Relaxed crystal structures

Cd4SeS3 (R3m), relaxed in r2SCAN:
{"group": "R3m", "cell": {"a": 4.199, "c": 41.199}, "sites": [["Cd", "3a", 0, 0, 0], ["Cd", "3a", 0, 0, 0.2448], ["Cd", "3a", 0, 0, 0.4964], ["Cd", "3a", 0, 0, 0.7481], ["Se", "3a", 0, 0, 0.3092], ["S", "3a", 0, 0, 0.0617], ["S", "3a", 0, 0, 0.5583], ["S", "3a", 0, 0, 0.8099]]}

Hg4SeS3 (R3m), relaxed in r2SCAN:
{"group": "R3m", "cell": {"a": 4.234, "c": 41.571}, "sites": [["Hg", "3a", 0, 0, 0], ["Hg", "3a", 0, 0, 0.2446], ["Hg", "3a", 0, 0, 0.4962], ["Hg", "3a", 0, 0, 0.7479], ["Se", "3a", 0, 0, 0.3089], ["S", "3a", 0, 0, 0.0614], ["S", "3a", 0, 0, 0.5581], ["S", "3a", 0, 0, 0.8098]]}
